Relaxed crystal structures

SnGeOF2 (C2/m), relaxed in rev-vdW-DF2:
{"group": "C2/m", "cell": {"a": 9.074, "b": 8.082, "c": 4.975, "beta": 100.16}, "sites": [["Sn", "4g", 0, 0.2084, 0], ["Ge", "4i", 0.2697, 0, 0.5076], ["O", "4i", 0.113, 0, 0.2102], ["F", "8j", 0.1753, 0.1722, 0.6985]]}

SnClF (Pnma), relaxed in rev-vdW-DF2:
{"group": "Pnma", "cell": {"a": 6.21, "b": 4.332, "c": 9.987}, "sites": [["Sn", "4c", 0.2168, 0.25, 0.9121], ["Cl", "4c", 0.4045, 0.25, 0.1433], ["F", "4c", 0.8917, 0.25, 0.0165]]}

Sn2OF2 (C2/m), relaxed in rev-vdW-DF2:
{"group": "C2/m", "cell": {"a": 9.248, "b": 7.966, "c": 5.178, "beta": 97.89}, "sites": [["Sn", "4g", 0, 0.2079, 0], ["Sn", "4i", 0.2855, 0, 0.4915], ["O", "4i", 0.1099, 0, 0.1944], ["F", "8j", 0.1732, 0.1868, 0.7002]]}

SnF2 (P212121), relaxed in rev-vdW-DF2:
{"group": "P2_12_12_1", "cell": {"a": 4.77, "b": 5.361, "c": 8.325}, "sites": [["Sn", "4a", 0.2236, -0.0032, 0.1221], ["F", "4a", 0.4191, 0.2233, 0.3016], ["F", "4a", 0.5397, 0.1115, 0.9578]]}

Hg2SnF6 (P-1), relaxed in rev-vdW-DF2:
{"group": "P-1", "cell": {"a": 5.836, "b": 5.176, "c": 5.287, "alpha": 94.86, "beta": 102.43, "gamma": 100.23}, "sites": [["Sn", "1a", 0, 0, 0], ["Hg", "2i", 0.6469, 0.4196, 0.3804], ["F", "2i", 0.3007, 0.2083, 0.9405], ["F", "2i", 0.9365, 0.3296, 0.194], ["F", "2i", 0.187, 0.9291, 0.3349]]}

Hg3SnF6 (P-1), relaxed in rev-vdW-DF2:
{"group": "P-1", "cell": {"a": 8.379, "b": 5.285, "c": 5.173, "alpha": 96.98, "beta": 105.51, "gamma": 111.62}, "sites": [["Sn", "1a", 0, 0, 0], ["Hg", "1h", 0.5, 0.5, 0.5], ["Hg", "2i", 0.7232, 0.3239, 0.3539], ["F", "2i", 0.2218, 0.2875, 0.9684], ["F", "2i", 0.9587, 0.3069, 0.2116], ["F", "2i", 0.159, 0.9853, 0.3545]]}

SnF2 (C2/c), relaxed in rev-vdW-DF2:
{"group": "C2/c", "cell": {"a": 7.643, "b": 5.098, "c": 5.576, "beta": 100.66}, "sites": [["Sn", "4e", 0, 0.234, 0.25], ["F", "8f", 0.1513, 0.922, 0.1281]]}

SnF2 (C2/c), relaxed in r2SCAN:
{"group": "C2/c", "cell": {"a": 7.701, "b": 5.127, "c": 5.45, "beta": 98.82}, "sites": [["Sn", "4e", 0, 0.2319, 0.25], ["F", "8f", 0.1483, 0.929, 0.1195]]}
